Relaxed point defects in ScSBr (R3m)

Each is one defect in a periodic cell, named by the atoms that it adds and removes. Nearby atoms may have rearranged, and its site needn't be the most stable one. Unless it was free, the lattice is the bulk crystal's, which may come from another functional.

F in place of one S atom (Br32FS31Sc32, charge +1), relaxed in r2SCAN+rVV10:
96
Lattice="-15.055 0 0 -7.5275 -13.038 0 -7.5275 -4.346 12.3081" pbc="T T T"
Sc -22.582 -13.038 0.019
Sc -18.816 -13.042 0.028
Sc -15.055 -13.04 0.031
Sc -11.293 -13.042 0.028
Sc -20.703 -9.775 0.028
Sc -16.937 -9.779 0.035
Sc -13.172 -9.779 0.036
Sc -9.407 -9.776 0.028
Sc -18.82 -6.518 0.031
Sc -15.054 -6.519 0.035
Sc -11.29 -6.518 0.031
Sc -7.527 -6.519 0.022
Sc -16.941 -3.26 0.027
Sc -13.168 -3.26 0.027
Sc -9.409 -3.26 0.022
Sc -5.645 -3.26 0.022
Br -20.705 -11.955 1.781
Br -16.939 -11.953 1.782
Br -13.17 -11.954 1.782
Br -9.405 -11.954 1.782
Br -18.821 -8.694 1.781
Br -15.055 -8.692 1.785
Br -11.288 -8.693 1.781
Br -7.528 -8.691 1.78
Br -16.936 -5.43 1.781
Br -13.173 -5.43 1.782
Br -9.405 -5.431 1.776
Br -5.649 -5.431 1.776
Br -15.054 -2.168 1.78
Br -11.291 -2.173 1.781
Br -7.527 -2.177 1.775
Br -3.764 -2.173 1.78
S -18.905 -13.025 5.016
S -15.054 -13.042 4.965
S -11.203 -13.025 5.016
S -20.732 -9.86 5.016
S -9.377 -9.86 5.016
S -16.946 -9.785 4.965
S -13.163 -9.784 4.966
S -18.821 -6.517 4.965
S -15.054 -6.507 4.966
S -11.288 -6.518 4.965
S -7.527 -6.542 4.978
S -16.881 -3.191 5.017
S -13.228 -3.191 5.017
S -9.429 -3.248 4.978
S -5.625 -3.248 4.978
F -22.583 -13.035 5.725
Sc -26.348 -15.212 6.22
Sc -18.816 -15.212 6.22
Sc -15.054 -15.217 6.18
Sc -16.937 -11.954 6.168
Sc -13.171 -11.954 6.168
Sc -22.582 -8.688 6.22
Sc -18.82 -8.691 6.168
Sc -15.055 -8.691 6.167
Sc -11.288 -8.691 6.169
Sc -20.706 -5.428 6.18
Sc -16.938 -5.431 6.169
Sc -13.171 -5.43 6.169
Sc -9.403 -5.429 6.18
Sc -22.582 -15.204 6.305
Sc -24.456 -11.955 6.303
Sc -20.708 -11.955 6.303
Br -16.935 -14.116 7.932
Br -13.174 -14.116 7.932
Br -18.828 -10.871 7.942
Br -15.054 -10.868 7.919
Br -11.281 -10.871 7.943
Br -20.692 -7.608 7.932
Br -16.939 -7.604 7.92
Br -13.17 -7.604 7.919
Br -9.417 -7.608 7.932
Br -18.812 -4.352 7.932
Br -11.297 -4.351 7.932
Br -15.054 -4.333 7.945
Br -7.528 -4.346 7.935
Br -24.474 -14.13 8.019
Br -20.69 -14.129 8.019
Br -22.582 -10.852 8.019
S -26.348 -15.213 11.134
S -22.582 -15.212 11.135
S -18.817 -15.213 11.134
S -15.055 -15.211 11.125
S -24.464 -11.953 11.135
S -20.7 -11.953 11.135
S -16.939 -11.953 11.124
S -13.17 -11.953 11.124
S -22.582 -8.691 11.134
S -18.819 -8.695 11.123
S -15.055 -8.693 11.121
S -11.29 -8.695 11.123
S -20.699 -5.434 11.125
S -16.935 -5.431 11.123
S -13.174 -5.431 11.124
S -9.41 -5.434 11.125

F in place of one S atom (Br16FS15Sc16, charge +1), relaxed in HSE06:
48
Lattice="7.5275 -4.346 -6.154 0 8.692 -6.154 7.5275 4.346 6.154" pbc="T T T"
Br 7.528 2.18 -10.59
Br 5.656 5.424 -10.587
Br 9.405 5.425 -10.59
S 7.529 -2.158 -7.365
S 1.898 7.594 -7.365
S 13.159 7.593 -7.366
S 5.699 1.155 -7.317
S 9.359 1.156 -7.318
S 3.855 4.35 -7.319
S 11.203 4.35 -7.319
S 5.686 7.521 -7.319
S 9.373 7.522 -7.319
F 7.529 4.347 -6.636
Sc 3.76 2.168 -6.119
Sc 11.297 2.168 -6.119
Sc 5.656 5.426 -6.053
Sc 9.403 5.427 -6.052
Sc 7.529 8.696 -6.119
Sc 7.529 2.176 -6.049
Br 3.781 -0.01 -4.414
Br 7.53 0.024 -4.408
Br 11.278 -0.01 -4.414
Br 1.884 3.275 -4.414
Br 13.174 3.275 -4.414
Br 3.785 6.504 -4.413
Br 11.274 6.504 -4.411
Br 5.632 9.767 -4.414
Br 9.427 9.766 -4.415
Br 5.643 3.255 -4.349
Br 9.415 3.256 -4.348
Br 7.529 6.524 -4.349
S 3.764 2.17 -1.204
S 7.529 2.154 -1.185
S 11.294 2.17 -1.202
S 5.632 5.438 -1.185
S 9.425 5.438 -1.185
S 7.528 8.689 -1.204
Sc 3.774 -0.006 -0.022
Sc 11.286 -0.007 -0.02
Sc 1.883 3.266 -0.019
Sc 5.648 3.257 0.004
Sc 9.411 3.258 0.005
Sc 13.175 3.265 -0.018
Sc 7.529 6.517 0.004
Sc 5.639 9.772 -0.021
Sc 9.418 9.772 -0.02
Br 7.529 4.344 1.736
Sc 7.529 4.344 6.116

F in place of one S atom (Br16FS15Sc16, atomic moments summing to 0.7 μB), relaxed in HSE06:
48
Lattice="7.5275 -4.346 -6.154 0 8.692 -6.154 7.5275 4.346 6.154" pbc="T T T"
Br 7.53 2.165 -10.59
Br 5.663 5.433 -10.578
Br 9.395 5.432 -10.579
S 1.898 7.601 -7.362
S 5.655 7.588 -7.354
S 9.403 7.588 -7.354
S 13.16 7.601 -7.364
S 7.529 -2.169 -7.347
S 5.698 1.126 -7.323
S 9.359 1.126 -7.324
S 3.87 4.357 -7.325
S 11.188 4.355 -7.325
F 7.528 4.186 -6.667
Sc 1.932 5.423 -6.178
Sc 13.125 5.424 -6.178
Sc 3.787 8.678 -6.161
Sc 11.272 8.677 -6.162
Sc 3.779 2.203 -6.145
Sc 11.278 2.202 -6.143
Sc 5.778 5.469 -6.054
Sc 9.281 5.469 -6.054
Sc 7.529 8.643 -6.141
Sc 7.529 2.142 -6.045
Br 3.77 -0.003 -4.422
Br 7.53 0 -4.39
Br 11.289 -0.004 -4.421
Br 1.893 3.272 -4.422
Br 13.167 3.27 -4.424
Br 3.787 6.516 -4.424
Br 11.271 6.516 -4.423
Br 5.637 9.779 -4.409
Br 9.423 9.778 -4.41
Br 5.648 3.241 -4.347
Br 9.408 3.241 -4.347
Br 7.53 6.551 -4.277
S 3.764 2.176 -1.192
S 7.528 2.154 -1.184
S 11.294 2.176 -1.191
S 5.629 5.439 -1.179
S 9.429 5.438 -1.181
S 7.528 8.697 -1.185
Sc 1.889 3.258 -0.005
Sc 5.658 3.254 0.004
Sc 9.399 3.254 0.003
Sc 13.17 3.258 -0.005
Sc 7.53 6.523 -0.01
Sc 7.529 13.016 -0.022
Br 7.529 4.355 1.743

F in place of one S atom (Br16FS15Sc16, charge -1, atomic moments summing to 1.4 μB), relaxed in HSE06:
48
Lattice="7.5275 -4.346 -6.154 0 8.692 -6.154 7.5275 4.346 6.154" pbc="T T T"
Br 7.53 2.165 -10.578
Br 5.648 5.414 -10.595
Br 9.413 5.42 -10.6
S 7.531 -2.202 -7.38
S 5.667 1.076 -7.366
S 9.38 1.104 -7.356
S 1.896 7.584 -7.37
S 13.164 7.586 -7.371
S 11.2 4.34 -7.324
S 3.856 4.352 -7.322
S 5.697 7.514 -7.327
S 9.359 7.524 -7.334
F 7.538 4.368 -6.66
Sc 1.908 5.426 -6.16
Sc 13.141 5.429 -6.158
Sc 3.796 8.664 -6.165
Sc 11.264 8.661 -6.164
Sc 3.851 2.178 -6.115
Sc 11.228 2.17 -6.122
Sc 7.529 8.694 -6.097
Sc 7.5 2.25 -6.048
Sc 5.645 5.448 -6.029
Sc 9.423 5.464 -6.029
Br 3.798 -0.027 -4.411
Br 7.527 -0.016 -4.411
Br 11.26 -0.025 -4.415
Br 1.868 3.269 -4.416
Br 13.192 3.268 -4.415
Br 3.765 6.516 -4.388
Br 11.297 6.522 -4.378
Br 5.626 9.783 -4.41
Br 9.431 9.784 -4.408
Br 5.607 3.285 -4.318
Br 9.447 3.277 -4.344
Br 7.528 6.536 -4.323
S 3.77 2.156 -1.2
S 7.529 2.162 -1.18
S 11.286 2.152 -1.198
S 5.631 5.44 -1.182
S 9.436 5.442 -1.179
S 7.526 8.694 -1.206
Sc 1.87 3.295 -0.054
Sc 5.641 3.273 -0.014
Sc 9.418 3.276 -0.013
Sc 13.186 3.286 -0.049
Sc 7.534 6.53 -0.007
Br 7.529 4.343 1.736
Sc 7.53 4.333 6.134
